Relaxed surfaces of Fe8Al3 (C2/m)

Miller indices refer to the conventional cell with roughly a = 12.0 Å, b = 4.1 Å, c = 6.2 Å, beta = 117.7°. A slab's termination, or an adsorbate's site, needn't be the most stable one. Unless it was free, the lattice is the bulk crystal's, which may come from another functional.

A (51-1) slab with CO2H added as an adsorbate (15 Al, 1 C, 40 Fe, 1 H and 2 O atoms, net moment 90.8 μB), relaxed in RPBE with the first 33 atoms held:
59
Lattice="7.5015 0 0 -0.5522 8.7991 0 0 0 22.628" pbc="T T F"
Al 2.218 8.148 5.745
Al 3.982 3.34 5.775
Fe 4.81 0.908 5.946
Fe 6.643 2.546 5.88
Fe 3.088 5.727 5.906
Al 5.158 7.299 5.866
Fe 0.096 0.217 6.004
Fe 2.031 1.745 6.048
Fe 1.185 4.104 6.042
Fe 5.95 4.918 6.014
Fe 0.271 6.521 5.971
Fe 6.071 0.443 7.944
Fe 4.417 5.284 7.885
Fe 0.84 8.45 7.931
Al 0.519 2.069 7.996
Fe 5.375 2.897 8.001
Fe 2.585 3.625 7.96
Fe -0.247 4.476 7.962
Al 1.727 6.05 8.01
Fe 3.689 7.638 7.979
Al 3.439 1.222 8.097
Fe 6.463 6.844 8.062
Fe 3.818 3.177 10.03
Al 5.772 4.825 10
Fe 4.96 7.226 9.988
Fe 2.173 8.022 9.954
Al 0 0 10.064
Fe 1.989 1.573 10.14
Fe 6.623 2.405 10.055
Al 1.177 3.974 10.128
Fe 3.132 5.622 10.098
Fe 0.326 6.395 10.073
Fe 4.776 0.777 10.174
Al 3.493 7.576 11.997
Fe 3.268 1.174 12.118
Fe 0.491 1.977 12.069
Al 5.238 2.761 12.136
Fe 1.571 5.911 12.138
Fe 6.107 0.344 12.202
Fe 2.547 3.533 12.215
Fe 7.22 4.322 12.225
Fe 4.389 5.179 12.17
Al 6.455 6.723 12.168
Fe 0.882 8.366 12.188
Fe 4.868 7.158 14.021
Fe 6.871 8.644 14.122
Al 1.822 1.527 14.239
Fe 6.724 2.307 14.176
Fe 3.838 3.117 14.204
Fe 1.069 3.887 14.166
Fe 5.678 4.777 14.201
Fe 2.169 7.927 14.165
Al 2.983 5.497 14.324
Fe 0.344 6.268 14.323
Al 4.729 0.736 14.38
C 0.281 4.35 15.854
O 6.77 5.182 15.914
H 1.475 3.394 16.942
O 0.713 3.989 17.085

A (51-1) slab with CO2H added as an adsorbate (15 Al, 1 C, 40 Fe, 1 H and 2 O atoms, net moment 91 μB), relaxed in RPBE with the first 33 atoms held:
59
Lattice="7.5015 0 0 -0.5522 8.7991 0 0 0 22.628" pbc="T T F"
Al 2.218 8.148 5.745
Al 3.982 3.34 5.775
Fe 4.81 0.908 5.946
Fe 6.643 2.546 5.88
Fe 3.088 5.727 5.906
Al 5.158 7.299 5.866
Fe 0.096 0.217 6.004
Fe 2.031 1.745 6.048
Fe 1.185 4.104 6.042
Fe 5.95 4.918 6.014
Fe 0.271 6.521 5.971
Fe 6.071 0.443 7.944
Fe 4.417 5.284 7.885
Fe 0.84 8.45 7.931
Al 0.519 2.069 7.996
Fe 5.375 2.897 8.001
Fe 2.585 3.625 7.96
Fe -0.247 4.476 7.962
Al 1.727 6.05 8.01
Fe 3.689 7.638 7.979
Al 3.439 1.222 8.097
Fe 6.463 6.844 8.062
Fe 3.818 3.177 10.03
Al 5.772 4.825 10
Fe 4.96 7.226 9.988
Fe 2.173 8.022 9.954
Al 0 0 10.064
Fe 1.989 1.573 10.14
Fe 6.623 2.405 10.055
Al 1.177 3.974 10.128
Fe 3.132 5.622 10.098
Fe 0.326 6.395 10.073
Fe 4.776 0.777 10.174
Al 3.529 7.566 12.01
Fe 3.266 1.154 12.126
Fe 0.492 1.966 12.063
Al 5.229 2.747 12.113
Fe 4.385 5.163 12.146
Fe 1.578 5.916 12.132
Fe 6.123 0.349 12.194
Fe 2.546 3.525 12.226
Fe 7.199 4.337 12.186
Al 6.421 6.738 12.206
Fe 0.877 8.364 12.189
Fe 6.702 2.323 14.149
Fe 1.052 3.898 14.102
Fe 5.734 4.722 14.124
Al 1.826 1.523 14.247
Fe 3.879 3.111 14.214
Fe 4.887 7.134 14.163
Fe 2.214 7.928 14.159
Fe 6.851 8.659 14.163
Al 3.01 5.492 14.308
Fe 0.396 6.273 14.333
Al 4.754 0.721 14.358
C 5.75 6.899 15.876
O 6.986 6.566 16.064
H 4.171 7.309 16.809
O 5.087 7.065 17.051

A (51-1) slab with CO2H added as an adsorbate (15 Al, 1 C, 40 Fe, 1 H and 2 O atoms, net moment 91.4 μB), relaxed in RPBE with the first 33 atoms held:
59
Lattice="7.5015 0 0 -0.5522 8.7991 0 0 0 22.628" pbc="T T F"
Al 2.218 8.148 5.745
Al 3.982 3.34 5.775
Fe 4.81 0.908 5.946
Fe 6.643 2.546 5.88
Fe 3.088 5.727 5.906
Al 5.158 7.299 5.866
Fe 0.096 0.217 6.004
Fe 2.031 1.745 6.048
Fe 1.185 4.104 6.042
Fe 5.95 4.918 6.014
Fe 0.271 6.521 5.971
Fe 6.071 0.443 7.944
Fe 4.417 5.284 7.885
Fe 0.84 8.45 7.931
Al 0.519 2.069 7.996
Fe 5.375 2.897 8.001
Fe 2.585 3.625 7.96
Fe -0.247 4.476 7.962
Al 1.727 6.05 8.01
Fe 3.689 7.638 7.979
Al 3.439 1.222 8.097
Fe 6.463 6.844 8.062
Fe 3.818 3.177 10.03
Al 5.772 4.825 10
Fe 4.96 7.226 9.988
Fe 2.173 8.022 9.954
Al 0 0 10.064
Fe 1.989 1.573 10.14
Fe 6.623 2.405 10.055
Al 1.177 3.974 10.128
Fe 3.132 5.622 10.098
Fe 0.326 6.395 10.073
Fe 4.776 0.777 10.174
Fe 3.271 1.166 12.134
Fe 0.487 1.954 12.058
Al 5.229 2.744 12.115
Fe 4.387 5.186 12.145
Fe 1.567 5.904 12.131
Al 3.476 7.582 12.062
Fe 6.109 0.33 12.163
Fe 2.538 3.523 12.23
Fe 7.196 4.319 12.161
Al 6.476 6.725 12.163
Fe 0.913 8.356 12.236
Fe 4.919 7.074 14.036
Fe 1.007 3.902 14.092
Fe 5.754 4.684 14.06
Fe 6.836 8.632 14.092
Al 1.807 1.53 14.209
Fe 6.699 2.308 14.16
Fe 3.868 3.08 14.215
Al 4.767 0.694 14.311
Al 2.995 5.45 14.261
Fe 0.281 6.269 14.402
Fe 2.187 7.914 14.394
O 0.237 6.482 16.387
O 2.009 7.897 16.422
C 1.102 7.208 16.98
H 1.052 7.238 18.085

A (51-1) slab (15 Al and 40 Fe atoms, net moment 91.4 μB), relaxed in RPBE with the first 33 atoms held:
55
Lattice="7.5015 0 0 -0.5522 8.7991 0 0 0 22.628" pbc="T T F"
Al 2.218 8.148 5.745
Al 3.982 3.34 5.775
Fe 4.81 0.908 5.946
Fe 6.643 2.546 5.88
Fe 3.088 5.727 5.906
Al 5.158 7.299 5.866
Fe 0.096 0.217 6.004
Fe 2.031 1.745 6.048
Fe 1.185 4.104 6.042
Fe 5.95 4.918 6.014
Fe 0.271 6.521 5.971
Fe 6.071 0.443 7.944
Fe 4.417 5.284 7.885
Fe 0.84 8.45 7.931
Al 0.519 2.069 7.996
Fe 5.375 2.897 8.001
Fe 2.585 3.625 7.96
Fe -0.247 4.476 7.962
Al 1.727 6.05 8.01
Fe 3.689 7.638 7.979
Al 3.439 1.222 8.097
Fe 6.463 6.844 8.062
Fe 3.818 3.177 10.03
Al 5.772 4.825 10
Fe 4.96 7.226 9.988
Fe 2.173 8.022 9.954
Al 0 0 10.064
Fe 1.989 1.573 10.14
Fe 6.623 2.405 10.055
Al 1.177 3.974 10.128
Fe 3.132 5.622 10.098
Fe 0.326 6.395 10.073
Fe 4.776 0.777 10.174
Al 3.509 7.575 12.031
Fe 3.259 1.158 12.145
Fe 0.487 1.955 12.068
Al 5.223 2.744 12.121
Fe 1.574 5.902 12.131
Al 6.434 6.728 12.137
Fe 6.109 0.344 12.194
Fe 2.534 3.516 12.24
Fe 7.195 4.321 12.166
Fe 4.368 5.172 12.169
Fe 0.878 8.357 12.186
Fe 1.006 3.888 14.112
Fe 5.77 4.7 14.086
Fe 4.921 7.063 14.076
Fe 6.858 8.59 14.122
Fe 6.684 2.285 14.162
Fe 3.864 3.082 14.224
Fe 2.15 7.899 14.189
Al 1.796 1.507 14.262
Fe 0.311 6.259 14.258
Al 4.737 0.661 14.378
Al 2.974 5.468 14.354
